Relaxed structures from a DFT study of a 5-layer stack of MoS2 in AbA BaB AbA BaB AbA stacking; sites lettered from the bottom, anions in capitals

They can include metastable forms, forms that only their symmetry keeps from distorting, and reference structures, such as a clean host or a free molecule. Many lattices were held, and may come from another functional.

A free-standing sheet (5 Mo and 10 S atoms), relaxed in r2SCAN+rVV10:
15
Lattice="2.7463 -1.5856 0 2.7463 1.5856 0 0 0 43" pbc="T T F"
S 0 0 7.484
Mo 1.831 0 9.042
S 0 0 10.602
S 1.831 0 13.717
Mo 0 0 15.275
S 1.831 0 16.834
S 0 0 19.941
Mo 1.831 0 21.5
S 0 0 23.059
S 1.831 0 26.166
Mo 0 0 27.725
S 1.831 0 29.283
S 0 0 32.398
Mo 1.831 0 33.958
S 0 0 35.516

A free-standing sheet (5 Mo and 10 S atoms), relaxed in rev-vdW-DF2:
15
Lattice="2.7394 -1.5816 0 2.7394 1.5816 0 0 0 43" pbc="T T F"
S 0 0 7.554
Mo 1.826 0 9.125
S 0 0 10.697
S 1.826 0 13.74
Mo 0 0 15.313
S 1.826 0 16.885
S 0 0 19.927
Mo 1.826 0 21.5
S 0 0 23.073
S 1.826 0 26.115
Mo 0 0 27.687
S 1.826 0 29.26
S 0 0 32.303
Mo 1.826 0 33.875
S 0 0 35.446

A free-standing sheet (5 Mo and 10 S atoms), relaxed in optB86b-vdW:
15
Lattice="2.7376 -1.5805 0 2.7376 1.5805 0 0 0 43" pbc="T T F"
S 0 0 7.521
Mo 1.825 0 9.093
S 0 0 10.666
S 1.825 0 13.724
Mo 0 0 15.297
S 1.825 0 16.87
S 0 0 19.927
Mo 1.825 0 21.5
S 0 0 23.073
S 1.825 0 26.13
Mo 0 0 27.703
S 1.825 0 29.276
S 0 0 32.334
Mo 1.825 0 33.907
S 0 0 35.479

A free-standing sheet (5 Mo and 10 S atoms), relaxed in LDA:
15
Lattice="2.7023 -1.5602 0 2.7023 1.5602 0 0 0 43" pbc="T T F"
S 0 0 7.852
Mo 1.802 0 9.409
S 0 0 10.968
S 1.802 0 13.892
Mo 0 0 15.451
S 1.802 0 17.01
S 0 0 19.941
Mo 1.802 0 21.5
S 0 0 23.059
S 1.802 0 25.99
Mo 0 0 27.549
S 1.802 0 29.108
S 0 0 32.032
Mo 1.802 0 33.591
S 0 0 35.148
